Relaxed structures: Pnma Ca3SiO(110) on P-3m1 Pd3P2S8(0001)

1 cell of Ca3SiO(110) on 2 of Pd3P2S8(0001), with [001] along [11-20]; the film is strained by +3.5% and +3.2% in the plane and −1.3% along its normal. The learned potential PET-MAD placed the film on the substrate, for up to three pairs of terminations. DFT then relaxed up to 6 Å on each side of the interface, with the rest of the substrate held and the rest of the film rigid, and the same atoms of each slab alone.

The interface (54 Ca, 18 O, 12 P, 18 Pd, 48 S and 18 Si atoms), relaxed in r2SCAN+rVV10:
168
Lattice="6.8632 0 0 0 11.8874 0 0 0 60.48" pbc="T T F"
S 3.428 1.979 6.999
S 6.86 7.923 6.999
P 3.432 1.985 8.897
P 0 7.929 8.897
S 1.843 1.07 9.965
S 5.018 1.069 9.967
S 3.434 3.817 9.965
S 1.586 7.013 9.967
S 5.274 7.013 9.965
S 0.002 9.76 9.965
Pd 3.429 0 11.32
Pd 1.711 2.977 11.318
Pd 5.149 2.975 11.323
Pd 6.86 5.944 11.32
Pd 1.717 8.919 11.323
Pd 5.143 8.921 11.318
S 0.001 2.13 12.672
S 1.585 4.881 12.672
S 5.276 4.881 12.676
S 3.433 8.074 12.672
S 1.844 10.824 12.676
S 5.016 10.825 12.672
P 0 3.962 13.735
P 3.432 9.906 13.735
S 3.432 1.981 14.258
S 0 7.925 14.258
S 0 3.962 15.64
S 3.432 9.906 15.64
P 3.432 1.981 16.164
P 0 7.925 16.164
S 1.845 1.065 17.218
S 5.018 1.065 17.218
S 3.432 3.813 17.218
S 1.586 7.009 17.218
S 5.277 7.009 17.218
S 0 9.756 17.218
Pd 3.432 0 18.58
Pd 1.716 2.972 18.58
Pd 5.147 2.972 18.58
Pd 0 5.944 18.58
Pd 1.716 8.915 18.58
Pd 5.147 8.915 18.58
S 0 2.131 19.941
S 1.586 4.878 19.941
S 5.277 4.878 19.941
S 3.432 8.075 19.941
S 1.845 10.822 19.941
S 5.018 10.822 19.941
P 0 3.962 20.995
P 3.432 9.906 20.995
S 3.432 1.981 21.519
S 0 7.925 21.519
S 0 3.962 22.901
S 3.432 9.906 22.901
P 3.432 1.981 23.425
P 0 7.925 23.425
S 5.06 1.087 24.449
S 1.616 7.023 24.445
S 1.865 1.062 24.503
S 3.474 3.811 24.498
S 0.02 9.772 24.467
S 5.29 7.063 24.564
Pd 1.756 8.928 25.769
Pd 3.509 0.061 25.874
Pd 1.809 2.954 25.891
Pd 5.192 2.957 25.852
Pd 0.064 6.011 25.866
Pd 5.222 8.988 25.94
S 1.885 10.877 27.116
S 5.212 11.003 27.145
S 1.635 4.889 27.181
S 5.392 4.877 27.202
S 3.471 8.098 27.171
S 0.082 2.172 27.284
P 0.044 3.978 28.444
P 2.636 9.422 28.683
Ca 3.702 0.447 29.188
Ca 3.457 5.878 29.25
Ca 0.073 11.664 29.185
S 4.827 2.944 29.832
S 6.185 7.094 29.847
Si 1.072 8.57 29.922
O 5.278 11.289 30.664
O 2.14 5.195 30.872
Ca 0.142 4.221 31.255
Ca 3.6 9.918 31.544
Si 1.861 0.989 31.79
Ca 5.305 1.166 32.036
Si 5.439 7.125 32.033
Ca 3.466 3.937 32.052
Ca 0.09 10.26 32.149
Ca 1.864 6.926 32.187
O 5.492 3.165 33.294
O 2.068 9.15 33.328
Ca 0.515 2.196 34.367
Ca 5.785 5.174 34.483
Ca 2.36 11.18 34.505
Ca 3.805 8.138 34.559
Si 2.159 5.151 34.718
Si 5.48 11.134 34.688
Ca 0.408 8.386 34.75
Ca 3.977 2.358 34.851
O 2.133 1.229 35.924
O 5.564 7.173 35.924
Ca 0.415 0.081 37.154
Ca 3.956 5.953 37.238
Si 2.136 9.173 37.242
Ca 1.865 3.215 37.253
Si 5.567 3.194 37.274
Ca 0.525 6.41 37.277
Ca 5.296 9.147 37.26
Ca 3.847 0.393 37.361
O 2.131 5.191 38.596
O 5.563 11.134 38.596
Ca 0.418 9.987 39.825
Si 2.133 1.21 39.946
Ca 5.833 1.234 39.924
Ca 3.739 3.97 39.909
Ca 0.308 4.426 39.95
Ca 2.402 7.165 39.931
Si 5.565 7.189 39.914
Ca 3.85 10.298 40.033
O 5.564 3.208 41.267
O 2.133 9.152 41.267
Ca 0.415 8.004 42.498
Ca 3.956 1.988 42.581
Ca 0.525 2.445 42.621
Si 2.136 5.208 42.585
Ca 5.296 5.182 42.604
Ca 1.865 11.138 42.596
Si 5.567 11.116 42.617
Ca 3.847 8.316 42.704
O 2.131 1.226 43.94
O 5.563 7.169 43.939
Ca 0.418 6.021 45.169
Ca 3.739 0.005 45.253
Ca 0.308 0.461 45.293
Ca 2.402 3.2 45.275
Si 5.565 3.224 45.258
Si 2.133 9.132 45.29
Ca 5.833 9.156 45.267
Ca 3.85 6.332 45.377
O 2.133 5.186 46.611
O 5.564 11.13 46.611
Si 2.173 1.283 47.845
Ca 0.415 4.038 47.841
Si 5.549 7.126 47.911
Ca 1.841 7.179 47.915
Ca 4.056 9.817 47.945
Ca 0.668 10.473 47.903
Ca 5.247 1.212 48.001
Ca 3.798 4.296 48.071
O 2.176 9.141 49.185
O 5.513 3.232 49.363
Ca 0.518 2.061 50.413
Si 2.005 5.057 50.478
Ca 5.802 5.369 50.469
Ca 0.22 8.615 50.482
Ca 2.654 11.066 50.61
Si 5.677 11.303 50.59
Ca 3.556 7.695 50.684
Ca 3.726 2.308 50.888
O 2.064 1.092 51.703
O 5.726 7.291 51.855
Ca 0.85 6.546 52.903
Si 2.056 9.139 52.957
Ca 0.857 11.801 53.045
Ca 5.101 9.128 53.074

The strained slab of Pnma Ca3SiO(110) alone (54 Ca, 18 O and 18 Si atoms), relaxed in r2SCAN+rVV10:
90
Lattice="6.8632 0 0 0 11.8874 0 0 0 38.4" pbc="T T F"
Ca 3.432 6.988 7.422
Ca 6.03 9.643 7.387
Ca 3.459 0.347 7.525
Si 2.246 9.646 7.462
O 5.428 11.503 8.601
O 2.237 5.813 8.768
Ca 0.557 4.619 9.592
Ca 0.73 11.076 9.746
Si 5.474 7.504 9.848
Si 2.316 1.839 9.946
Ca 1.669 7.715 9.862
Ca 5.381 1.531 10.005
Ca 4.069 10.208 9.969
Ca 3.761 4.845 10.071
O 5.651 3.673 11.102
O 2.116 9.661 11.267
Ca 0.529 2.646 12.393
Ca 5.904 5.696 12.476
Ca 0.252 8.972 12.531
Si 5.613 11.674 12.538
Si 2.134 5.628 12.602
Ca 3.63 8.339 12.572
Ca 2.441 11.615 12.558
Ca 3.942 2.859 12.66
O 2.165 1.722 13.86
O 5.597 7.665 13.859
Ca 0.447 0.573 15.09
Ca 1.898 3.708 15.188
Si 5.6 3.686 15.209
Ca 3.988 6.446 15.174
Ca 0.558 6.902 15.213
Ca 5.329 9.639 15.196
Si 2.169 9.665 15.177
Ca 3.879 0.885 15.297
O 2.164 5.683 16.532
O 5.596 11.626 16.532
Ca 3.772 4.463 17.845
Si 5.597 7.681 17.85
Ca 0.451 10.479 17.761
Si 2.166 1.702 17.882
Ca 5.866 1.726 17.86
Ca 0.341 4.919 17.886
Ca 2.435 7.658 17.867
Ca 3.882 10.79 17.969
O 5.597 3.7 19.203
O 2.165 9.644 19.203
Ca 0.447 8.496 20.434
Ca 3.988 2.48 20.517
Si 2.169 5.7 20.521
Ca 5.329 5.674 20.539
Ca 1.898 11.63 20.532
Ca 0.558 2.937 20.556
Ca 3.879 8.808 20.64
Si 5.6 11.608 20.553
O 2.164 1.718 21.875
O 5.596 7.661 21.875
Ca 0.451 6.514 23.105
Ca 3.772 0.497 23.188
Ca 0.341 0.954 23.229
Ca 2.435 3.692 23.21
Si 5.597 3.716 23.193
Si 2.166 9.624 23.225
Ca 5.866 9.648 23.203
Ca 3.882 6.825 23.313
O 2.165 5.679 24.546
O 5.597 11.622 24.546
Si 2.206 1.776 25.781
Ca 0.447 4.53 25.777
Si 5.582 7.618 25.847
Ca 0.701 10.965 25.839
Ca 5.28 1.704 25.936
Ca 1.874 7.672 25.851
Ca 4.089 10.309 25.881
Ca 3.831 4.788 26.007
O 2.209 9.633 27.12
O 5.546 3.725 27.298
Ca 0.551 2.553 28.349
Si 2.038 5.55 28.414
Ca 5.835 5.862 28.404
Ca 0.252 9.107 28.418
Ca 2.687 11.558 28.546
Si 5.71 11.795 28.526
Ca 3.589 8.187 28.619
Ca 3.758 2.8 28.824
O 2.097 1.584 29.639
O 5.759 7.783 29.79
Ca 0.882 7.038 30.839
Si 2.089 9.631 30.893
Ca 0.89 0.406 30.98
Ca 5.134 9.62 31.01

The interface (54 Ca, 18 O, 12 P, 18 Pd, 48 S and 18 Si atoms), relaxed in r2SCAN+rVV10:
168
Lattice="6.8632 0 0 0 11.8874 0 0 0 60.48" pbc="T T F"
S 3.428 1.979 6.972
S 6.86 7.923 6.972
P 3.432 1.985 8.869
P 0 7.929 8.869
S 1.843 1.07 9.937
S 5.018 1.069 9.939
S 3.434 3.817 9.937
S 1.586 7.013 9.939
S 5.274 7.013 9.937
S 0.002 9.76 9.937
Pd 3.429 0 11.292
Pd 1.711 2.977 11.291
Pd 5.149 2.975 11.295
Pd 6.86 5.944 11.292
Pd 1.717 8.919 11.295
Pd 5.143 8.921 11.291
S 0.001 2.13 12.644
S 1.585 4.881 12.644
S 5.276 4.881 12.648
S 3.433 8.074 12.644
S 1.844 10.824 12.648
S 5.016 10.825 12.644
P 0 3.962 13.707
P 3.432 9.906 13.707
S 3.432 1.981 14.231
S 0 7.925 14.231
S 0 3.962 15.613
S 3.432 9.906 15.613
P 3.432 1.981 16.136
P 0 7.925 16.136
S 1.845 1.065 17.19
S 5.018 1.065 17.19
S 3.432 3.813 17.19
S 1.586 7.009 17.19
S 5.277 7.009 17.19
S 0 9.756 17.19
Pd 3.432 0 18.552
Pd 1.716 2.972 18.552
Pd 5.147 2.972 18.552
Pd 0 5.944 18.552
Pd 1.716 8.915 18.552
Pd 5.147 8.915 18.552
S 0 2.131 19.913
S 1.586 4.878 19.913
S 5.277 4.878 19.913
S 3.432 8.075 19.913
S 1.845 10.822 19.913
S 5.018 10.822 19.913
P 0 3.962 20.968
P 3.432 9.906 20.968
S 3.432 1.981 21.491
S 0 7.925 21.491
S 0 3.962 22.873
S 3.432 9.906 22.873
P 3.432 1.981 23.397
P 0 7.925 23.397
S 3.448 3.812 24.434
S 1.577 6.963 24.398
S 1.879 1 24.456
S 5.036 1.054 24.453
S 5.224 7.067 24.473
S 6.806 9.75 24.491
Pd 1.769 2.913 25.795
Pd 6.832 6.042 25.813
Pd 3.483 0.085 25.906
Pd 5.121 2.938 25.87
Pd 5.192 8.887 25.943
Pd 1.618 8.784 25.987
S 1.589 4.886 27.01
S 5.324 4.903 27.25
S 0.073 2.127 27.25
S 5.091 10.863 27.328
S 1.86 10.911 27.352
S 3.525 8.039 27.539
P 3.461 9.98 28.231
P 0.14 3.994 28.306
Ca 3.285 5.01 29.297
Ca 1.576 1.026 29.812
Ca 5.984 7.204 29.78
S 3.331 10.299 30.245
Si 0.479 4.225 30.325
O 4.171 6.37 30.75
S 4.057 2.967 31.027
O 0.134 0.128 31.198
Ca 3.206 7.901 32.098
Ca 5.345 10.76 32.132
Ca 6.418 1.962 32.3
Ca 5.369 5.268 32.356
Si 0.116 7.972 32.495
Ca 1.602 10.934 32.501
Ca 2.057 4.497 32.613
Si 3.17 1.682 32.667
O 3.475 9.786 33.606
O 6.857 3.883 33.742
Ca 5.134 8.637 34.888
Si 3.477 5.833 34.997
Ca 1.722 8.926 35.032
Ca 3.755 11.72 35.014
Ca 1.501 2.591 35.078
Ca 5.019 3.067 35.096
Ca 0.255 5.83 35.053
Si 6.851 11.763 35.067
O 3.445 1.842 36.366
O 0.014 7.786 36.365
Ca 1.727 0.694 37.596
Si 0.017 3.806 37.715
Ca 3.178 3.828 37.695
Ca 5.268 6.566 37.68
Ca 1.838 7.023 37.719
Si 3.448 9.785 37.683
Ca 6.609 9.759 37.702
Ca 5.159 1.006 37.803
O 3.444 5.803 39.038
O 0.013 11.747 39.038
Ca 1.731 10.599 40.267
Ca 0.283 1.846 40.366
Si 3.446 1.822 40.388
Ca 5.052 4.583 40.351
Ca 1.621 5.039 40.392
Si 0.014 7.802 40.356
Ca 3.714 7.778 40.373
Ca 5.162 10.91 40.475
O 0.014 3.821 41.709
O 3.445 9.764 41.709
Ca 1.727 8.616 42.94
Ca 5.268 2.601 43.023
Si 3.448 5.82 43.027
Ca 6.609 5.794 43.045
Ca 3.178 11.75 43.038
Ca 1.838 3.057 43.062
Ca 5.159 8.928 43.146
Si 0.017 11.729 43.059
O 3.444 1.838 44.381
O 0.013 7.782 44.381
Ca 1.731 6.634 45.611
Ca 5.052 0.618 45.694
Ca 1.621 1.074 45.735
Si 0.014 3.837 45.699
Ca 3.714 3.813 45.716
Si 3.446 9.745 45.731
Ca 0.283 9.769 45.709
Ca 5.162 6.945 45.819
O 3.445 5.799 47.052
O 0.014 11.743 47.052
Si 3.458 1.829 48.317
Ca 6.541 1.847 48.336
Ca 1.727 4.651 48.283
Si 0.058 7.77 48.341
Ca 3.133 7.787 48.421
Ca 5.259 10.557 48.385
Ca 5.183 4.989 48.531
Ca 1.816 10.95 48.464
O 0.02 3.801 49.637
O 3.437 9.776 49.837
Ca 1.728 2.615 50.701
Ca 5.165 8.463 50.891
Si 6.861 11.704 50.874
Si 3.557 5.808 51.049
Ca 0.483 5.718 51.09
Ca 3.718 11.863 51.127
Ca 5.221 2.926 51.277
Ca 1.513 8.89 51.263
O 6.773 7.636 52.178
O 3.087 1.869 52.346
Ca 1.043 1.075 53.354
Si 0.038 3.799 53.518
Ca 2.996 3.851 53.487
Ca 5.68 6.433 53.59

The strained slab of Pnma Ca3SiO(110) alone (54 Ca, 18 O and 18 Si atoms), relaxed in r2SCAN+rVV10:
90
Lattice="6.8632 0 0 0 11.8874 0 0 0 38.4" pbc="T T F"
Ca 1.225 1.264 7.309
Ca 3.913 3.82 7.393
Si 0.021 3.895 7.362
Ca 5.863 6.596 7.553
O 3.843 5.802 8.562
O 0.16 0.061 8.737
Ca 1.705 4.779 9.602
Ca 5.42 10.706 9.671
Si 3.365 1.886 9.825
Ca 6.472 1.956 9.847
Ca 3.255 7.694 9.827
Si 0.074 7.892 9.982
Ca 1.754 11.111 10.019
Ca 5.164 4.986 10.189
O 3.51 9.805 11.051
O 0.058 3.891 11.275
Ca 1.798 2.731 12.361
Ca 5.153 8.662 12.44
Ca 1.713 9.027 12.537
Ca 3.799 11.794 12.491
Ca 0.379 5.852 12.557
Si 3.471 5.885 12.56
Si 0.027 11.821 12.552
Ca 5.281 3.014 12.727
O 3.505 1.902 13.851
O 0.073 7.846 13.851
Ca 1.787 0.754 15.081
Si 0.076 3.866 15.2
Ca 3.237 3.888 15.18
Ca 5.328 6.626 15.165
Ca 1.897 7.083 15.204
Si 3.508 9.845 15.168
Ca 6.668 9.819 15.187
Ca 5.219 1.066 15.288
O 3.503 5.863 16.523
O 0.072 11.807 16.523
Ca 5.111 4.643 17.836
Si 0.074 7.862 17.841
Ca 1.79 10.659 17.752
Ca 0.342 1.907 17.851
Si 3.505 1.882 17.873
Ca 1.68 5.099 17.877
Ca 3.774 7.838 17.858
Ca 5.222 10.97 17.96
O 0.073 3.881 19.194
O 3.505 9.824 19.194
Ca 1.787 8.676 20.425
Ca 5.328 2.661 20.508
Ca 1.897 3.118 20.547
Si 3.508 5.88 20.512
Ca 6.668 5.854 20.53
Si 0.076 11.789 20.544
Ca 3.237 11.81 20.523
Ca 5.219 8.988 20.631
O 3.503 1.898 21.866
O 0.072 7.842 21.866
Ca 1.79 6.694 23.096
Ca 5.111 0.678 23.18
Ca 1.68 1.134 23.22
Si 0.074 3.897 23.184
Ca 3.774 3.873 23.201
Ca 0.342 9.829 23.194
Si 3.505 9.805 23.216
Ca 5.222 7.005 23.304
O 3.505 5.859 24.537
O 0.073 11.803 24.537
Si 3.518 1.889 25.802
Ca 6.6 1.907 25.821
Ca 1.787 4.711 25.768
Si 0.118 7.83 25.826
Ca 3.192 7.847 25.906
Ca 5.319 10.617 25.87
Ca 1.875 11.01 25.949
Ca 5.242 5.049 26.016
O 0.08 3.861 27.122
O 3.497 9.836 27.322
Ca 1.788 2.675 28.186
Ca 5.225 8.523 28.376
Si 0.058 11.764 28.359
Si 3.616 5.868 28.534
Ca 3.777 0.036 28.612
Ca 0.543 5.778 28.575
Ca 1.572 8.95 28.748
Ca 5.281 2.986 28.762
O 6.833 7.696 29.663
O 3.146 1.929 29.831
Ca 1.103 1.135 30.839
Si 0.098 3.86 31.003
Ca 3.056 3.911 30.972
Ca 5.739 6.493 31.076

The interface (54 Ca, 18 O, 12 P, 18 Pd, 48 S and 18 Si atoms), relaxed in r2SCAN+rVV10:
168
Lattice="6.8632 0 0 0 11.8874 0 0 0 60.48" pbc="T T F"
S 3.428 1.979 6.808
S 6.86 7.923 6.808
P 3.432 1.985 8.705
P 0 7.929 8.705
S 1.843 1.07 9.773
S 5.018 1.069 9.775
S 3.434 3.817 9.773
S 1.586 7.013 9.775
S 5.274 7.013 9.773
S 0.002 9.76 9.773
Pd 3.429 0 11.129
Pd 1.711 2.977 11.127
Pd 5.149 2.975 11.131
Pd 6.86 5.944 11.129
Pd 1.717 8.919 11.131
Pd 5.143 8.921 11.127
S 0.001 2.13 12.48
S 1.585 4.881 12.48
S 5.276 4.881 12.484
S 3.433 8.074 12.48
S 1.844 10.824 12.484
S 5.016 10.825 12.48
P 0 3.962 13.543
P 3.432 9.906 13.543
S 3.432 1.981 14.067
S 0 7.925 14.067
S 0 3.962 15.449
S 3.432 9.906 15.449
P 3.432 1.981 15.973
P 0 7.925 15.973
S 1.845 1.065 17.027
S 5.018 1.065 17.027
S 3.432 3.813 17.027
S 1.586 7.009 17.027
S 5.277 7.009 17.027
S 0 9.756 17.027
Pd 3.432 0 18.388
Pd 1.716 2.972 18.388
Pd 5.147 2.972 18.388
Pd 0 5.944 18.388
Pd 1.716 8.915 18.388
Pd 5.147 8.915 18.388
S 0 2.131 19.75
S 1.586 4.878 19.75
S 5.277 4.878 19.75
S 3.432 8.075 19.75
S 1.845 10.822 19.75
S 5.018 10.822 19.75
P 0 3.962 20.804
P 3.432 9.906 20.804
S 3.432 1.981 21.327
S 0 7.925 21.327
S 0 3.962 22.71
S 3.432 9.906 22.71
P 3.432 1.981 23.233
P 0 7.925 23.233
S 4.883 0.643 23.932
S 3.491 3.76 24.273
S 1.606 6.999 24.3
S 0.082 9.764 24.287
S 1.799 1.166 24.385
S 5.327 7.015 24.377
Pd 3.328 11.782 25.619
Pd 1.764 8.885 25.689
Pd 5.243 8.942 25.695
Pd 1.887 3.017 25.785
Pd 0.066 6.071 25.766
Pd 5.779 1.324 25.928
S 5.215 11.036 26.819
S 3.529 7.875 26.859
S 1.684 10.835 26.994
S 1.676 5.018 27.213
S 5.322 5.078 27.205
S 0.423 2.107 27.399
P 6.86 4.03 28.017
Ca 2.732 0.875 28.622
Ca 0.299 8.816 28.601
P 5.044 10.989 28.975
Ca 4.047 6.794 29.299
S 6.514 3.862 30.008
S 2.626 9.136 30.016
Si 6.834 11.806 30.013
O 6.11 7.639 30.449
O 2.984 1.581 30.72
Ca 4.77 2.4 31.704
Ca 4.754 8.938 31.695
Ca 2.627 11.504 31.738
Ca 1.552 2.907 31.786
Ca 6.096 5.805 31.882
Ca 1.231 8.237 32.001
Si 3.036 5.632 32.095
Si 6.342 11.572 32.224
O 6.433 3.662 33.181
O 2.952 9.614 33.294
Ca 6.684 1.74 34.541
Ca 4.596 4.414 34.518
Ca 1.176 4.88 34.488
Ca 3.286 7.622 34.527
Ca 4.558 10.765 34.543
Si 2.986 1.661 34.591
Si 6.422 7.663 34.61
Ca 1.232 10.425 34.641
O 2.994 5.664 35.889
O 6.426 11.608 35.889
Ca 4.708 0.868 37.12
Ca 2.726 3.69 37.226
Si 6.429 3.664 37.207
Ca 4.819 6.427 37.243
Ca 1.386 6.884 37.203
Si 2.997 9.643 37.239
Ca 6.158 9.622 37.218
Ca 1.277 0.556 37.326
O 2.993 1.703 38.562
O 6.425 7.646 38.562
Ca 4.711 2.85 39.791
Si 2.995 5.648 39.88
Ca 6.695 5.672 39.897
Ca 4.602 8.411 39.915
Ca 1.169 8.867 39.875
Ca 3.264 11.603 39.889
Si 6.426 11.627 39.911
Ca 1.28 2.539 39.999
O 6.426 3.685 41.233
O 2.994 9.629 41.233
Ca 4.708 4.834 42.463
Ca 1.386 10.849 42.547
Si 2.997 1.721 42.583
Ca 6.158 1.7 42.562
Si 6.429 7.629 42.55
Ca 2.726 7.655 42.569
Ca 4.819 10.392 42.586
Ca 1.277 4.521 42.67
O 2.993 5.668 43.905
O 6.425 11.612 43.905
Ca 4.711 6.816 45.134
Ca 1.169 0.944 45.218
Ca 3.264 3.681 45.233
Si 2.995 9.613 45.223
Ca 6.695 9.637 45.24
Ca 4.602 0.488 45.259
Si 6.426 3.705 45.255
Ca 1.28 6.504 45.342
O 2.994 1.707 46.576
O 6.426 7.651 46.576
Ca 1.327 2.902 47.843
Si 3.03 5.651 47.832
Ca 4.708 8.799 47.807
Ca 2.679 11.589 47.88
Si 6.373 11.6 47.86
Ca 4.72 2.526 47.985
Ca 6.096 5.643 47.956
Ca 1.38 8.334 47.952
O 2.984 9.617 49.15
O 6.38 3.646 49.315
Ca 6.659 1.506 50.423
Si 2.872 1.817 50.423
Ca 1.334 4.849 50.41
Ca 1.073 10.155 50.482
Si 6.522 7.467 50.586
Ca 3.502 7.697 50.601
Ca 4.428 11.037 50.59
Ca 4.537 4.555 50.82
O 2.9 5.786 51.685
O 6.584 11.492 51.821
Ca 1.729 0.353 52.858
Si 2.915 9.641 52.931
Ca 1.698 6.981 53.027
Ca 5.943 9.679 53.059

The strained slab of Pnma Ca3SiO(110) alone (54 Ca, 18 O and 18 Si atoms), relaxed in r2SCAN+rVV10:
90
Lattice="6.8632 0 0 0 11.8874 0 0 0 38.4" pbc="T T F"
Ca 5.488 1.329 7.404
Ca 1.226 10.554 7.37
Ca 5.497 7.973 7.525
Si 4.297 10.563 7.453
O 0.617 8.707 8.594
O 4.308 2.519 8.754
Ca 2.664 3.744 9.629
Ca 3.718 0.62 9.841
Si 0.674 0.814 9.837
Ca 2.774 9.159 9.765
Ca 6.122 10.005 9.947
Ca 5.858 3.457 10.039
Si 4.365 6.505 9.957
Ca 0.576 6.803 10
O 0.84 4.665 11.095
O 4.188 10.567 11.262
Ca 2.522 5.742 12.442
Ca 1.111 2.651 12.475
Si 0.828 8.571 12.543
Ca 5.738 11.87 12.513
Si 4.187 2.698 12.574
Ca 5.934 5.43 12.605
Ca 4.506 8.612 12.55
Ca 2.367 11.295 12.569
O 0.796 0.682 13.853
O 4.228 6.626 13.853
Ca 5.941 1.83 15.084
Si 0.8 4.626 15.171
Ca 3.96 4.652 15.189
Ca 6.052 7.389 15.206
Ca 2.619 7.846 15.167
Ca 0.529 10.584 15.182
Si 4.231 10.605 15.203
Ca 2.51 1.518 15.29
O 4.227 2.665 16.525
O 0.795 8.608 16.525
Ca 5.945 3.812 17.755
Si 4.228 6.61 17.843
Ca 2.403 9.829 17.838
Si 0.797 0.702 17.875
Ca 4.497 0.678 17.853
Ca 1.065 6.633 17.86
Ca 5.835 9.373 17.879
Ca 2.513 3.501 17.962
O 0.796 4.647 19.196
O 4.228 10.591 19.196
Ca 5.941 5.795 20.427
Ca 0.529 2.661 20.525
Si 4.231 2.683 20.546
Si 0.8 8.591 20.514
Ca 3.96 8.617 20.533
Ca 6.052 11.354 20.55
Ca 2.619 11.811 20.51
Ca 2.51 5.483 20.633
O 0.795 0.686 21.869
O 4.227 6.63 21.869
Ca 5.945 7.777 23.098
Ca 5.835 1.45 23.222
Ca 2.403 1.906 23.182
Ca 4.497 4.643 23.196
Si 0.797 4.667 23.218
Ca 1.065 10.599 23.204
Si 4.228 10.575 23.187
Ca 2.513 7.466 23.306
O 4.228 2.669 24.54
O 0.796 8.613 24.54
Si 0.743 0.675 25.823
Ca 3.913 0.663 25.843
Ca 2.561 3.864 25.806
Si 4.263 6.613 25.796
Ca 5.941 9.761 25.77
Ca 5.953 3.488 25.949
Ca 0.467 6.605 25.92
Ca 2.614 9.296 25.915
O 4.217 10.579 27.113
O 0.751 4.607 27.279
Ca 1.029 2.468 28.387
Si 4.105 2.779 28.386
Ca 2.567 5.811 28.373
Ca 2.306 11.117 28.446
Si 0.892 8.429 28.55
Ca 5.661 0.111 28.554
Ca 4.735 8.659 28.564
Ca 5.771 5.517 28.784
O 4.133 6.748 29.649
O 0.955 0.567 29.785
Ca 2.962 1.315 30.821
Si 4.149 10.603 30.895
Ca 2.932 7.943 30.991
Ca 0.313 10.641 31.023
